Relaxed structures: Pm-3m TiTc(100) on I4/mcm Cr5B3(112)

10 cells of TiTc(100) on 2 of Cr5B3(112), with [010] along [11-1]; the film is strained by +0.8% and −1.0% in the plane and +0.2% along its normal. The learned potential PET-MAD placed the film on the substrate, for up to three pairs of terminations. DFT then relaxed up to 6 Å on each side of the interface, with the rest of the substrate held and the rest of the film rigid, and the same atoms of each slab alone.

The interface (48 B, 80 Cr, 40 Tc and 40 Ti atoms), relaxed in r2SCAN+rVV10:
208
Lattice="6.2281 0 0 0 15.2858 0 0 0 38.4" pbc="T T F"
Cr 5.505 4.448 7.733
Cr 1.648 5.732 7.655
B 3.849 5.733 7.74
Cr 5.503 7.016 7.735
Cr 5.505 12.091 7.733
Cr 1.648 13.375 7.655
B 3.849 13.376 7.74
Cr 5.503 14.659 7.735
B 4.306 1.051 8.36
B 4.309 2.771 8.359
B 4.306 8.694 8.36
B 4.309 10.414 8.359
B 1.113 0.047 8.517
B 1.112 3.775 8.518
B 1.113 7.689 8.517
B 1.112 11.418 8.518
Cr 2.353 1.911 8.588
Cr 2.353 9.554 8.588
Cr 0.001 1.911 8.67
Cr 0.001 9.554 8.67
Cr 3.136 4.359 9.177
B 4.806 5.731 9.197
Cr 3.136 7.106 9.179
Cr 3.136 12.002 9.177
B 4.806 13.374 9.197
Cr 3.136 14.749 9.179
Cr 0.792 5.732 9.553
Cr 0.792 13.376 9.553
Cr 5.45 0.008 9.919
Cr 5.45 3.815 9.923
Cr 5.45 7.651 9.919
Cr 5.45 11.457 9.923
Cr 3.948 1.912 10.362
Cr 3.948 9.555 10.362
Cr 1.524 0.603 10.613
Cr 1.525 3.218 10.613
Cr 1.524 8.246 10.613
Cr 1.525 10.861 10.613
B 6.057 1.911 10.767
B 6.057 9.554 10.767
Cr 4.658 5.732 11.311
Cr 4.658 13.375 11.311
B 3.5 3.825 11.421
B 3.501 7.64 11.42
B 3.5 11.468 11.421
B 3.501 15.283 11.42
B 0.371 4.826 11.465
B 0.37 6.637 11.465
B 0.371 12.469 11.465
B 0.37 14.28 11.465
Cr 2.323 5.733 11.603
Cr 2.323 13.376 11.603
B 0.923 1.911 12.182
B 0.923 9.554 12.182
Cr 5.458 0.601 12.34
Cr 5.458 3.221 12.34
Cr 5.458 8.243 12.34
Cr 5.458 10.864 12.34
Cr 3.043 1.911 12.557
Cr 3.043 9.554 12.557
Cr 1.539 0 12.966
Cr 1.539 3.821 12.966
Cr 1.539 7.643 12.966
Cr 1.539 11.464 12.966
Cr 0.034 5.732 13.375
Cr 0.034 13.375 13.375
Cr 3.847 4.422 13.592
Cr 3.847 7.042 13.592
Cr 3.847 12.065 13.592
Cr 3.847 14.685 13.592
B 2.157 5.732 13.763
B 2.157 13.375 13.763
Cr 0.754 1.912 14.331
Cr 0.788 9.553 14.332
B 5.814 0.002 14.482
B 2.706 1.004 14.468
B 2.707 2.818 14.47
B 5.816 3.821 14.485
B 5.828 7.641 14.483
B 2.729 8.652 14.471
B 2.729 10.455 14.47
B 5.826 11.465 14.482
Cr 4.66 9.552 14.644
Cr 4.635 1.913 14.653
B 3.26 5.731 15.187
B 3.256 13.378 15.186
Cr 1.56 4.421 15.344
Cr 1.585 7.051 15.34
Cr 1.579 12.058 15.337
Cr 1.554 14.685 15.336
Cr 5.373 5.725 15.588
Cr 5.37 13.384 15.582
Cr 3.844 3.831 16.018
Cr 3.911 7.641 15.996
Cr 3.904 11.465 15.997
Cr 3.835 15.279 16.017
Cr 2.332 1.91 16.373
Cr 2.386 9.553 16.382
Cr 6.129 0.581 16.634
Cr 6.142 3.239 16.637
Cr 0.008 8.258 16.63
Cr 0.002 10.853 16.623
B 4.431 1.915 16.827
B 4.561 9.555 16.811
Cr 3.102 5.721 17.346
Cr 3.086 13.391 17.345
B 1.903 3.842 17.535
Cr 0.76 5.718 17.485
B 5.074 6.614 17.534
B 2.001 7.633 17.465
B 1.995 11.475 17.454
B 5.064 12.49 17.518
Cr 0.745 13.393 17.481
B 1.893 15.259 17.512
B 5.048 4.798 17.563
B 5.034 14.313 17.55
B 5.516 1.908 18.176
Cr 3.953 8.21 18.282
Cr 3.94 10.901 18.284
Cr 1.384 1.881 18.388
Cr 3.806 3.248 18.446
B 5.646 9.563 18.392
Cr 3.792 0.59 18.451
Cr 1.561 9.561 18.564
Cr 0.304 7.462 18.917
Cr 0.303 11.67 18.913
Cr 0.076 3.828 19.137
Cr 6.228 15.258 19.171
Tc 4.713 5.692 19.518
Tc 4.649 13.407 19.482
Tc 2.096 4.926 19.732
Tc 2.089 14.296 19.73
Tc 2.399 7.842 20.104
Tc 2.383 11.353 20.096
Tc 5.383 1.94 20.305
Tc 2.449 1.99 20.311
Tc 5.148 8.354 20.468
Tc 5.14 10.832 20.477
Ti 3.879 0.309 21.638
Ti 3.857 3.601 21.657
Ti 0.6 6.483 21.698
Ti 0.585 12.753 21.671
Ti 0.759 0.451 21.81
Ti 0.735 3.509 21.814
Ti 0.737 9.607 21.85
Ti 3.729 6.519 21.874
Ti 3.712 12.689 21.878
Ti 3.641 9.604 21.991
Tc 5.36 1.968 23.23
Tc 2.209 5.02 23.238
Tc 2.208 14.207 23.23
Tc 2.258 1.973 23.274
Tc 5.331 5.034 23.259
Tc 2.181 8.049 23.291
Tc 5.333 8.066 23.328
Tc 2.177 11.173 23.288
Tc 5.331 11.157 23.322
Tc 5.335 14.189 23.262
Ti 0.678 0.452 24.829
Ti 3.786 0.455 24.79
Ti 0.674 3.49 24.834
Ti 3.786 3.484 24.795
Ti 0.652 6.548 24.825
Ti 0.651 12.679 24.819
Ti 3.771 6.544 24.852
Ti 0.66 9.615 24.855
Ti 3.781 9.612 24.889
Ti 3.768 12.678 24.853
Tc 2.222 1.97 26.385
Tc 5.337 1.97 26.385
Tc 2.222 5.027 26.385
Tc 5.337 5.027 26.385
Tc 2.222 8.084 26.385
Tc 5.337 8.084 26.385
Tc 2.222 11.141 26.385
Tc 5.337 11.141 26.385
Tc 2.222 14.199 26.385
Tc 5.337 14.199 26.385
Ti 0.667 0.442 27.879
Ti 3.781 0.442 27.879
Ti 0.667 3.499 27.879
Ti 3.781 3.499 27.879
Ti 0.667 6.556 27.879
Ti 3.781 6.556 27.879
Ti 0.667 9.614 27.879
Ti 3.781 9.614 27.879
Ti 0.667 12.671 27.879
Ti 3.781 12.671 27.879
Tc 2.226 1.969 29.515
Tc 5.34 1.969 29.515
Tc 2.226 5.026 29.515
Tc 5.34 5.026 29.515
Tc 2.226 8.084 29.515
Tc 5.34 8.084 29.515
Tc 2.226 11.141 29.515
Tc 5.34 11.141 29.515
Tc 2.226 14.198 29.515
Tc 5.34 14.198 29.515
Ti 0.671 0.44 30.804
Ti 3.785 0.44 30.804
Ti 0.671 3.497 30.804
Ti 3.785 3.497 30.804
Ti 0.671 6.554 30.804
Ti 3.785 6.554 30.804
Ti 0.671 9.612 30.804
Ti 3.785 9.612 30.804
Ti 0.671 12.669 30.804
Ti 3.785 12.669 30.804

The strained slab of Pm-3m TiTc(100) alone (40 Tc and 40 Ti atoms), relaxed in r2SCAN+rVV10:
80
Lattice="6.2281 0 0 0 15.2858 0 0 0 24" pbc="T T F"
Tc 5.638 1.797 6.806
Tc 1.963 2.327 6.785
Tc 2.547 4.994 6.826
Tc 5.01 5.226 6.801
Tc 1.896 7.923 6.799
Tc 5.656 8.17 6.824
Tc 5.077 10.838 6.786
Tc 2.513 11.376 6.808
Tc 2.17 13.915 6.795
Tc 5.376 14.523 6.792
Ti 0.727 0.448 8.341
Ti 3.78 0.454 8.257
Ti 3.822 3.484 8.329
Ti 0.657 3.562 8.327
Ti 3.768 9.599 8.323
Ti 0.705 9.672 8.328
Ti 0.654 12.695 8.272
Ti 3.839 12.718 8.331
Ti 0.669 6.534 8.364
Ti 3.784 6.623 8.364
Tc 2.239 1.998 9.803
Tc 5.357 1.969 9.805
Tc 2.25 5.038 9.831
Tc 5.32 5.052 9.829
Tc 2.205 8.105 9.828
Tc 5.363 8.12 9.831
Tc 2.243 11.188 9.803
Tc 5.346 11.158 9.805
Tc 2.24 14.203 9.805
Tc 5.352 14.241 9.807
Ti 0.684 0.46 11.375
Ti 3.785 0.465 11.362
Ti 0.674 3.519 11.374
Ti 3.794 3.51 11.375
Ti 0.673 6.575 11.39
Ti 3.787 6.583 11.39
Ti 0.679 9.647 11.375
Ti 3.787 9.638 11.374
Ti 0.67 12.692 11.363
Ti 3.796 12.698 11.373
Tc 2.232 1.993 12.923
Tc 5.346 1.993 12.923
Tc 2.232 5.05 12.923
Tc 5.346 5.05 12.923
Tc 2.232 8.107 12.923
Tc 5.346 8.107 12.923
Tc 2.232 11.165 12.923
Tc 5.346 11.165 12.923
Tc 2.232 14.222 12.923
Tc 5.346 14.222 12.923
Ti 0.676 0.465 14.417
Ti 3.791 0.465 14.417
Ti 0.676 3.522 14.417
Ti 3.791 3.522 14.417
Ti 0.676 6.58 14.417
Ti 3.791 6.58 14.417
Ti 0.676 9.637 14.417
Ti 3.791 9.637 14.417
Ti 0.676 12.694 14.417
Ti 3.791 12.694 14.417
Tc 2.236 1.992 16.054
Tc 5.35 1.992 16.054
Tc 2.236 5.05 16.054
Tc 5.35 5.05 16.054
Tc 2.236 8.107 16.054
Tc 5.35 8.107 16.054
Tc 2.236 11.164 16.054
Tc 5.35 11.164 16.054
Tc 2.236 14.221 16.054
Tc 5.35 14.221 16.054
Ti 0.681 0.463 17.342
Ti 3.795 0.463 17.342
Ti 0.681 3.52 17.342
Ti 3.795 3.52 17.342
Ti 0.681 6.577 17.342
Ti 3.795 6.577 17.342
Ti 0.681 9.635 17.342
Ti 3.795 9.635 17.342
Ti 0.681 12.692 17.342
Ti 3.795 12.692 17.342

The interface (48 B, 80 Cr, 40 Tc and 40 Ti atoms), relaxed in r2SCAN+rVV10:
208
Lattice="6.2281 0 0 0 15.2858 0 0 0 38.4" pbc="T T F"
B 2.558 1.91 7.537
B 2.558 9.553 7.537
Cr 0.762 0.754 7.9
Cr 0.762 3.066 7.899
Cr 0.762 8.397 7.9
Cr 0.762 10.709 7.899
Cr 4.696 1.914 8.036
Cr 4.696 9.557 8.036
Cr 2.989 0.036 8.398
Cr 2.985 3.787 8.4
Cr 2.989 7.679 8.398
Cr 2.985 11.43 8.4
Cr 1.564 5.731 8.802
Cr 1.564 13.374 8.802
Cr 5.437 4.384 9.022
B 3.757 5.733 8.979
Cr 5.438 7.082 9.02
Cr 5.437 12.027 9.022
B 3.757 13.376 8.979
Cr 5.438 14.725 9.02
Cr 2.357 1.91 9.718
Cr 2.357 9.553 9.718
B 1.153 0.01 9.884
B 4.277 1.006 9.866
B 4.276 2.817 9.867
B 1.153 3.811 9.882
B 1.153 7.653 9.884
B 4.277 8.648 9.866
B 4.276 10.46 9.867
B 1.153 11.453 9.882
Cr 6.21 1.912 10.059
Cr 6.21 9.555 10.059
B 4.809 5.733 10.542
B 4.809 13.376 10.542
Cr 3.122 4.441 10.706
Cr 3.122 7.024 10.706
Cr 3.122 12.084 10.706
Cr 3.122 14.667 10.706
Cr 0.743 5.733 10.936
Cr 0.743 13.376 10.936
Cr 5.431 3.829 11.361
Cr 5.431 7.638 11.36
Cr 5.431 11.472 11.361
Cr 5.431 15.281 11.36
Cr 3.929 1.911 11.774
Cr 3.929 9.554 11.774
Cr 1.514 0.599 11.99
Cr 1.515 3.222 11.99
Cr 1.514 8.242 11.99
Cr 1.515 10.864 11.99
B 6.048 1.911 12.17
B 6.048 9.554 12.17
Cr 4.654 5.732 12.71
Cr 4.654 13.375 12.71
B 3.48 0 12.862
B 3.48 3.821 12.862
B 0.366 4.83 12.862
B 0.366 6.634 12.862
B 3.48 7.643 12.862
B 3.48 11.464 12.862
B 0.366 12.473 12.862
B 0.366 14.277 12.862
Cr 2.307 5.732 13.013
Cr 2.307 13.375 13.013
B 0.92 1.911 13.574
B 0.92 9.554 13.574
Cr 5.458 0.601 13.745
Cr 5.458 3.221 13.745
Cr 5.458 8.243 13.745
Cr 5.458 10.864 13.745
Cr 3.043 1.911 13.962
Cr 3.043 9.554 13.962
Cr 1.552 7.647 14.339
Cr 1.552 11.46 14.339
Cr 1.532 0.01 14.381
Cr 1.532 3.811 14.381
Cr 0.014 5.729 14.774
Cr 0.014 13.379 14.774
Cr 3.848 4.4 15.021
Cr 3.836 7.05 14.989
Cr 3.836 12.058 14.989
Cr 3.848 14.708 15.021
B 2.149 13.389 15.15
B 2.149 5.718 15.15
Cr 0.77 1.911 15.74
Cr 0.735 9.554 15.718
B 5.814 0 15.899
B 2.729 1.008 15.92
B 2.729 2.814 15.92
B 5.814 3.822 15.899
B 5.789 7.656 15.872
B 2.696 8.669 15.905
B 2.696 10.439 15.905
B 5.789 11.452 15.873
Cr 4.621 9.554 16.007
Cr 4.657 1.911 16.056
B 3.255 5.724 16.533
B 3.255 13.383 16.533
Cr 1.528 7.075 16.646
Cr 1.528 12.032 16.646
Cr 1.551 4.412 16.751
Cr 1.551 14.695 16.751
Cr 5.351 5.763 16.982
Cr 5.35 13.345 16.982
Cr 3.896 7.662 17.409
Cr 3.896 11.446 17.409
Cr 3.831 0.023 17.568
Cr 3.832 3.799 17.568
Cr 2.281 1.911 17.797
Cr 2.297 9.554 17.862
Cr 6.175 0.59 18.048
Cr 6.174 3.232 18.049
Cr 6.096 8.307 17.981
Cr 6.096 10.801 17.981
B 4.539 1.911 18.184
B 4.375 9.554 18.439
Cr 0.8 5.842 18.596
Cr 3.065 5.81 18.557
Cr 0.8 13.266 18.596
Cr 3.064 13.297 18.556
B 1.985 7.635 18.708
B 1.985 11.473 18.707
B 5.12 4.872 18.871
B 5.12 14.237 18.871
B 2.024 0.101 19.092
B 2.025 3.722 19.09
B 5.079 6.634 19.31
B 5.079 12.476 19.311
Tc 3.658 8.124 20.034
Tc 3.658 10.986 20.034
Tc 0.762 1.912 20.075
Tc 3.594 1.916 20.07
Tc 0.539 7.896 20.281
Tc 0.539 11.213 20.281
Tc 0.4 4.703 20.458
Tc 3.741 4.666 20.456
Tc 0.4 14.405 20.458
Tc 3.739 14.438 20.456
Ti 2.095 6.466 21.806
Ti 2.108 9.555 21.818
Ti 5.239 9.555 21.812
Ti 2.095 12.644 21.807
Ti 5.181 6.482 21.911
Ti 5.181 12.628 21.912
Ti 2.09 0.453 21.952
Ti 5.202 0.479 21.983
Ti 5.203 3.343 21.985
Ti 2.09 3.371 21.954
Tc 3.646 8.035 23.322
Tc 3.646 11.074 23.322
Tc 0.55 1.911 23.442
Tc 3.65 1.912 23.45
Tc 0.531 4.979 23.423
Tc 3.632 4.986 23.419
Tc 0.538 8.025 23.356
Tc 0.538 11.084 23.357
Tc 0.531 14.131 23.423
Tc 3.632 14.124 23.419
Ti 2.084 6.514 24.924
Ti 5.194 6.52 24.945
Ti 2.09 9.555 24.905
Ti 5.202 9.555 24.904
Ti 2.084 12.595 24.923
Ti 5.194 12.59 24.945
Ti 2.083 0.363 24.972
Ti 5.2 0.364 24.979
Ti 2.083 3.461 24.972
Ti 5.2 3.459 24.979
Tc 0.529 1.912 26.501
Tc 3.643 1.912 26.501
Tc 0.529 4.969 26.501
Tc 3.643 4.969 26.501
Tc 0.529 8.027 26.501
Tc 3.643 8.027 26.501
Tc 0.529 11.084 26.501
Tc 3.643 11.084 26.501
Tc 0.529 14.141 26.501
Tc 3.643 14.141 26.501
Ti 2.087 0.385 27.995
Ti 5.202 0.385 27.995
Ti 2.087 3.442 27.995
Ti 5.202 3.442 27.995
Ti 2.087 6.499 27.995
Ti 5.202 6.499 27.995
Ti 2.087 9.556 27.995
Ti 5.202 9.556 27.995
Ti 2.087 12.613 27.995
Ti 5.202 12.613 27.995
Tc 0.532 1.911 29.632
Tc 3.647 1.911 29.632
Tc 0.532 4.969 29.632
Tc 3.647 4.969 29.632
Tc 0.532 8.026 29.632
Tc 3.647 8.026 29.632
Tc 0.532 11.083 29.632
Tc 3.647 11.083 29.632
Tc 0.532 14.14 29.632
Tc 3.647 14.14 29.632
Ti 2.092 0.382 30.921
Ti 5.206 0.382 30.921
Ti 2.092 3.44 30.921
Ti 5.206 3.44 30.921
Ti 2.092 6.497 30.921
Ti 5.206 6.497 30.921
Ti 2.092 9.554 30.921
Ti 5.206 9.554 30.921
Ti 2.092 12.611 30.921
Ti 5.206 12.611 30.921

The interface (48 B, 80 Cr, 40 Tc and 40 Ti atoms), relaxed in r2SCAN+rVV10:
208
Lattice="6.2281 0 0 0 15.2858 0 0 0 38.4" pbc="T T F"
B 4.266 1.076 7.609
B 4.266 2.751 7.608
B 4.266 8.719 7.609
B 4.266 10.394 7.608
Cr 2.36 1.913 7.709
Cr 2.36 9.556 7.709
B 1.188 0.098 7.85
B 1.188 7.741 7.85
Cr 0.005 1.912 7.899
B 1.188 3.731 7.852
Cr 0.005 9.555 7.899
B 1.188 11.374 7.852
B 4.806 5.733 8.327
B 4.806 13.376 8.327
Cr 3.174 4.392 8.458
Cr 3.174 7.074 8.46
Cr 3.174 12.035 8.458
Cr 3.174 14.717 8.46
Cr 0.836 5.734 8.688
Cr 0.836 13.377 8.688
Cr 5.489 3.856 8.942
Cr 5.489 7.611 8.939
Cr 5.489 11.499 8.942
Cr 5.489 15.254 8.939
Cr 3.937 1.911 9.589
Cr 3.937 9.554 9.589
Cr 1.57 0.623 9.846
Cr 1.569 3.197 9.845
Cr 1.57 8.266 9.846
Cr 1.569 10.84 9.845
B 6.052 1.911 9.947
B 6.052 9.554 9.947
Cr 4.668 5.732 10.479
Cr 4.668 13.375 10.479
B 3.522 3.832 10.606
B 0.379 4.83 10.592
B 0.379 6.633 10.592
B 3.522 7.633 10.605
B 3.522 11.475 10.606
B 0.379 12.473 10.592
B 0.379 14.276 10.592
B 3.522 15.276 10.605
Cr 2.344 5.733 10.759
Cr 2.344 13.376 10.759
B 0.915 1.911 11.372
B 0.915 9.554 11.372
Cr 5.463 0.575 11.481
Cr 5.462 3.245 11.482
Cr 5.463 8.218 11.481
Cr 5.462 10.888 11.482
Cr 3.075 1.912 11.734
Cr 3.075 9.555 11.734
Cr 1.541 3.83 12.141
Cr 1.541 7.636 12.142
Cr 1.541 11.473 12.141
Cr 1.541 15.278 12.142
Cr 0.034 5.732 12.532
Cr 0.034 13.375 12.532
Cr 3.847 4.422 12.749
Cr 3.847 7.042 12.749
Cr 3.847 12.065 12.749
Cr 3.847 14.685 12.749
B 2.157 5.732 12.92
B 2.157 13.375 12.92
Cr 0.771 1.911 13.481
Cr 0.771 9.554 13.481
B 5.825 0 13.632
B 2.711 1.009 13.632
B 2.711 2.813 13.632
B 5.825 3.821 13.632
B 5.825 7.643 13.632
B 2.711 8.652 13.632
B 2.711 10.456 13.632
B 5.825 11.464 13.632
Cr 4.659 1.908 13.798
Cr 4.651 9.554 13.785
B 3.263 5.724 14.333
B 3.267 13.379 14.347
Cr 1.571 4.414 14.487
Cr 1.586 7.045 14.515
Cr 1.586 12.063 14.528
Cr 1.571 14.686 14.506
Cr 5.38 5.716 14.72
Cr 5.387 13.385 14.751
Cr 3.901 3.816 15.137
Cr 3.9 7.637 15.105
Cr 3.892 11.46 15.142
Cr 3.905 0.002 15.151
Cr 2.374 1.911 15.528
Cr 2.365 9.546 15.565
Cr 6.174 3.223 15.85
Cr 6.208 8.249 15.782
Cr 6.207 10.842 15.774
Cr 6.172 0.596 15.866
B 4.512 9.544 15.938
B 4.505 1.911 15.986
B 1.964 0.001 16.532
B 1.965 3.821 16.519
Cr 3.11 5.732 16.458
Cr 3.122 13.388 16.49
B 5.071 6.637 16.597
B 5.065 12.463 16.64
B 5.044 4.813 16.712
Cr 0.751 5.674 16.663
B 1.891 7.622 16.707
B 1.922 11.477 16.704
Cr 0.746 13.422 16.763
B 5.047 14.283 16.759
Cr 3.876 8.192 17.411
B 5.567 9.512 17.449
Cr 3.838 0.612 17.517
Cr 3.83 3.231 17.49
Cr 3.9 10.862 17.469
Cr 1.487 1.927 17.646
B 5.559 1.925 17.567
Cr 1.589 9.562 17.934
Cr 0.061 11.357 18.115
Cr 0.002 7.654 18.232
Cr 5.899 0.081 18.545
Cr 4.705 5.918 18.513
Cr 5.889 3.77 18.561
B 0.57 5.692 18.596
Cr 4.766 13.175 18.596
Cr 2.061 4.143 18.651
Cr 2.421 12.392 18.714
Cr 2.034 15.027 18.666
Cr 2.29 6.822 18.77
B 0.573 13.306 18.791
Tc 3.774 2.012 19.671
Tc 3.977 8.605 19.787
Tc 0.755 2.056 20.066
Tc 0.932 8.38 20.24
Tc 3.872 11.114 20.163
Tc 3.769 14.427 20.244
Tc 3.728 4.952 20.261
Tc 0.855 11.367 20.289
Tc 0.73 5.196 20.512
Tc 0.756 14.285 20.558
Ti 5.378 6.763 21.704
Ti 2.314 0.614 21.782
Ti 5.373 0.621 21.776
Ti 2.277 3.575 21.774
Ti 5.385 3.564 21.767
Ti 2.345 6.744 21.803
Ti 5.477 9.788 21.81
Ti 5.366 12.805 21.844
Ti 2.342 9.748 21.864
Ti 2.343 12.778 21.888
Tc 0.729 2.108 23.265
Tc 3.847 2.109 23.285
Tc 0.73 5.176 23.348
Tc 3.857 5.166 23.267
Tc 0.76 8.228 23.31
Tc 3.898 8.222 23.29
Tc 3.881 11.271 23.322
Tc 3.855 14.352 23.321
Tc 0.749 11.286 23.356
Tc 0.737 14.346 23.387
Ti 5.421 6.69 24.839
Ti 2.302 0.583 24.863
Ti 5.415 0.591 24.863
Ti 2.303 3.645 24.853
Ti 5.415 3.645 24.85
Ti 2.314 6.693 24.856
Ti 2.313 9.746 24.878
Ti 5.432 9.746 24.866
Ti 2.307 12.809 24.896
Ti 5.416 12.815 24.884
Tc 0.751 2.111 26.419
Tc 3.866 2.111 26.419
Tc 0.751 5.168 26.419
Tc 3.866 5.168 26.419
Tc 0.751 8.225 26.419
Tc 3.866 8.225 26.419
Tc 0.751 11.282 26.419
Tc 3.866 11.282 26.419
Tc 0.751 14.339 26.419
Tc 3.866 14.339 26.419
Ti 2.31 0.583 27.913
Ti 5.424 0.583 27.913
Ti 2.31 3.64 27.913
Ti 5.424 3.64 27.913
Ti 2.31 6.697 27.913
Ti 5.424 6.697 27.913
Ti 2.31 9.755 27.913
Ti 5.424 9.755 27.913
Ti 2.31 12.812 27.913
Ti 5.424 12.812 27.913
Tc 0.755 2.11 29.55
Tc 3.869 2.11 29.55
Tc 0.755 5.167 29.55
Tc 3.869 5.167 29.55
Tc 0.755 8.225 29.55
Tc 3.869 8.225 29.55
Tc 0.755 11.282 29.55
Tc 3.869 11.282 29.55
Tc 0.755 14.339 29.55
Tc 3.869 14.339 29.55
Ti 2.314 0.581 30.839
Ti 5.428 0.581 30.839
Ti 2.314 3.638 30.839
Ti 5.428 3.638 30.839
Ti 2.314 6.695 30.839
Ti 5.428 6.695 30.839
Ti 2.314 9.752 30.839
Ti 5.428 9.752 30.839
Ti 2.314 12.81 30.839
Ti 5.428 12.81 30.839
